Relaxed surfaces of BaHf4N6 (Cmcm)

Miller indices refer to the conventional cell with roughly a = 3.2 Å, b = 10.8 Å, c = 17.2 Å. A slab's termination, or an adsorbate's site, needn't be the most stable one. Unless it was free, the lattice is the bulk crystal's, which may come from another functional.

A (130) slab (10 Ba, 40 Hf and 60 N atoms), relaxed in r2SCAN+rVV10:
110
Lattice="7.2232 0 0 0 17.0871 0 0 0 28.0033" pbc="T T F"
Ba 1.099 4.272 7.582
N 3.757 4.272 7.99
N 6.276 2.321 8.193
N 6.276 6.223 8.193
Hf 4.245 2.377 8.52
Hf 4.245 6.166 8.52
N 2.127 1.305 8.891
N 2.127 7.239 8.891
Hf 7.2 0.797 9.105
Hf 7.2 7.747 9.105
N 5.078 8.657 9.426
N 5.078 16.974 9.426
Hf 2.946 9.149 9.656
Hf 2.946 16.482 9.656
N 0.737 9.798 9.815
Ba 1.822 12.815 9.765
N 0.737 15.833 9.815
Hf 5.823 10.761 10.037
N 6.365 12.815 9.96
Hf 5.823 14.87 10.037
Ba 6.308 4.272 10.249
N 3.753 11.002 10.211
N 3.753 14.628 10.211
N 1.648 4.272 10.333
N 4.206 2.508 10.583
N 4.206 6.035 10.583
Hf 2.105 2.386 10.843
Hf 2.105 6.158 10.843
N 7.166 1.397 11.138
N 7.166 7.146 11.138
Hf 5.063 0.836 11.383
Hf 5.063 7.707 11.383
N 2.924 0.003 11.634
N 2.924 8.54 11.634
Hf 0.78 9.349 11.89
Hf 0.78 16.282 11.89
N 5.871 9.971 12.08
N 5.871 15.659 12.08
Hf 3.673 10.937 12.296
Hf 3.673 14.694 12.296
N 1.636 11.032 12.619
N 1.636 14.598 12.619
Ba 4.117 4.272 12.737
N 4.23 12.815 12.696
Ba 6.871 12.815 12.74
N 6.755 4.272 12.894
N 2.043 2.472 12.981
N 2.043 6.072 12.981
Hf 7.197 2.345 13.276
Hf 7.197 6.199 13.276
N 5.031 1.334 13.523
N 5.031 7.21 13.523
Hf 2.904 0.8 13.756
Hf 2.904 7.743 13.756
N 0.761 0 14.002
N 0.761 8.544 14.002
Hf 5.841 9.344 14.248
Hf 5.841 16.287 14.248
N 3.714 9.877 14.481
N 3.714 15.753 14.481
Hf 1.548 10.888 14.727
Hf 1.548 14.742 14.727
N 6.702 11.015 15.022
N 6.702 14.615 15.022
N 1.991 12.815 15.109
Ba 1.875 4.272 15.263
N 4.515 4.272 15.308
Ba 4.628 12.815 15.266
N 7.11 2.489 15.384
N 7.11 6.055 15.384
Hf 5.072 2.393 15.707
Hf 5.072 6.15 15.707
N 2.874 1.428 15.924
N 2.874 7.116 15.924
Hf 0.743 0.805 16.114
Hf 0.743 7.738 16.114
N 5.821 8.547 16.37
N 5.821 17.084 16.37
Hf 3.682 9.38 16.621
Hf 3.682 16.251 16.621
N 1.579 9.941 16.865
N 1.579 15.69 16.865
Hf 6.641 10.929 17.16
Hf 6.641 14.701 17.16
N 4.54 11.052 17.42
N 4.54 14.579 17.42
N 7.098 12.815 17.67
N 4.992 2.459 17.792
N 4.992 6.085 17.792
Ba 2.437 12.815 17.754
Hf 2.923 2.217 17.967
N 2.381 4.272 18.043
Hf 2.923 6.326 17.967
N 0.786 1.254 18.188
Ba 6.923 4.272 18.238
N 0.786 7.289 18.188
Hf 5.799 0.605 18.347
Hf 5.799 7.938 18.347
N 3.667 0.113 18.577
N 3.667 8.43 18.577
Hf 1.545 9.34 18.898
Hf 1.545 16.29 18.898
N 6.618 9.848 19.112
N 6.618 15.783 19.112
Hf 4.501 10.921 19.483
Hf 4.501 14.71 19.483
N 2.469 10.864 19.811
N 2.469 14.766 19.811
N 4.989 12.815 20.013
Ba 0.424 12.815 20.422

A (001) slab (4 Ba, 16 Hf and 24 N atoms), relaxed in r2SCAN+rVV10:
44
Lattice="5.6062 0 0 -1.8502 6.1698 0 0 0 32.8871" pbc="T T F"
Ba 1.416 0.134 7.667
N 1.949 5.82 7.973
N -0.21 1.627 9.681
N -1.162 4.698 9.675
Hf 2.599 5.852 9.758
Hf 3.817 2.821 10.121
N 2.727 0.835 10.851
N 1.824 3.9 10.917
Hf 0.952 1.951 11.324
Hf -0.038 5.07 11.347
N 4.637 3.077 12.041
N 0.057 0.02 12.233
Hf 3.825 1.117 12.948
Hf 2.841 4.24 12.945
N 1.981 2.281 13.523
N 1.058 5.366 13.506
Hf 1.055 0.321 14.449
Hf 0.159 3.41 14.548
N 4.91 1.501 14.616
N 4.011 4.54 14.61
N 1.609 0.486 16.418
Ba 3.156 2.631 16.441
Ba 2.231 5.716 16.446
N 0.684 3.571 16.469
Hf 1.084 0.325 18.339
N 4.936 1.456 18.277
N 3.985 4.586 18.271
Hf 0.13 3.405 18.438
N 1.983 2.281 19.381
N 1.055 5.366 19.364
Hf 3.766 1.155 19.942
Hf 2.9 4.202 19.939
N -0.869 3.105 20.654
N 3.712 6.161 20.846
Hf 0.887 1.985 21.54
Hf 0.027 5.036 21.563
N 2.749 0.815 21.97
N 1.802 3.92 22.037
Hf 2.892 5.906 22.767
Hf 3.524 2.767 23.129
N -0.237 1.613 23.212
N -1.135 4.712 23.206
N 2.874 2.735 24.914
Ba 0.491 3.219 25.22

A (001) slab (8 Ba, 32 Hf and 48 N atoms), relaxed in r2SCAN+rVV10 with the first 36 atoms held:
88
Lattice="7.2232 0 0 1.3929 9.5773 0 0 0 31.0664" pbc="T T F"
Hf 6.411 0.731 12.679
Hf 1.342 3.125 12.679
Hf 3.496 5.52 12.679
Hf 5.65 7.914 12.679
N 1.267 1.026 12.802
N 3.421 3.42 12.802
N 5.575 5.814 12.802
N 7.729 8.209 12.802
N 5.991 1.109 14.623
Ba 3.356 1.313 14.623
N 0.922 3.503 14.623
Ba 5.51 3.707 14.623
N 3.076 5.897 14.623
Ba 7.664 6.102 14.623
N 5.23 8.292 14.623
Ba 2.595 8.496 14.623
N 1.267 1.026 16.444
N 3.421 3.42 16.444
N 5.575 5.814 16.444
N 7.729 8.209 16.444
Hf 6.411 0.731 16.566
Hf 1.342 3.125 16.566
Hf 3.496 5.52 16.566
Hf 5.65 7.914 16.566
N 4.26 0.5 17.556
N 6.414 2.894 17.556
N 1.344 5.289 17.556
N 3.498 7.683 17.556
Hf 2.124 0.255 18.125
Hf 4.278 2.649 18.125
Hf 6.432 5.044 18.125
Hf 1.363 7.438 18.125
N 0 0 18.895
N 2.154 2.394 18.895
N 4.308 4.789 18.895
N 6.462 7.183 18.895
N 0.903 1.353 7.89
N 3.057 3.747 7.89
N 5.211 6.142 7.889
N 7.365 8.536 7.889
Hf 2.854 1.763 8.36
Hf 5.009 4.157 8.36
Hf 7.163 6.552 8.36
Hf 2.093 8.946 8.36
N 5.055 1.95 9.072
N 7.209 4.345 9.072
N 2.139 6.739 9.072
N 4.294 9.133 9.072
Hf 7.216 2.172 9.537
Hf 2.147 4.566 9.537
Hf 4.301 6.96 9.537
Hf 6.455 9.355 9.537
N 2.186 2.366 10.257
N 4.34 4.76 10.257
N 6.494 7.154 10.257
N 1.425 9.549 10.257
Hf 2.148 0.233 11.167
Hf 4.303 2.627 11.167
Hf 6.456 5.021 11.167
Hf 1.387 7.416 11.167
N 4.311 0.454 11.68
N 6.465 2.848 11.681
N 1.396 5.242 11.68
N 3.55 7.637 11.68
Hf 7.205 2.179 19.656
Hf 2.207 4.536 19.657
Hf 4.351 6.937 19.67
Hf 6.456 9.316 19.67
N 4.3 9.14 20.06
N 5.05 1.907 20.239
N 7.236 4.312 20.197
N 2.203 6.727 20.225
Hf 2.867 1.673 21.005
Hf 2.185 8.929 21.028
Hf 7.322 6.431 21.08
Hf 5.097 4.065 21.213
N 0.812 1.419 21.393
N 2.953 3.738 21.406
N 5.19 6.216 21.403
N 7.374 8.599 21.396
N 3.116 0.212 22.814
N 3.625 8.821 22.798
N 5.553 3.541 23.034
N 7.864 6.074 22.954
Ba 5.613 1.118 23.126
Ba 3.079 6.137 23.105
Ba 0.814 3.574 23.243
Ba 5.935 7.61 23.684
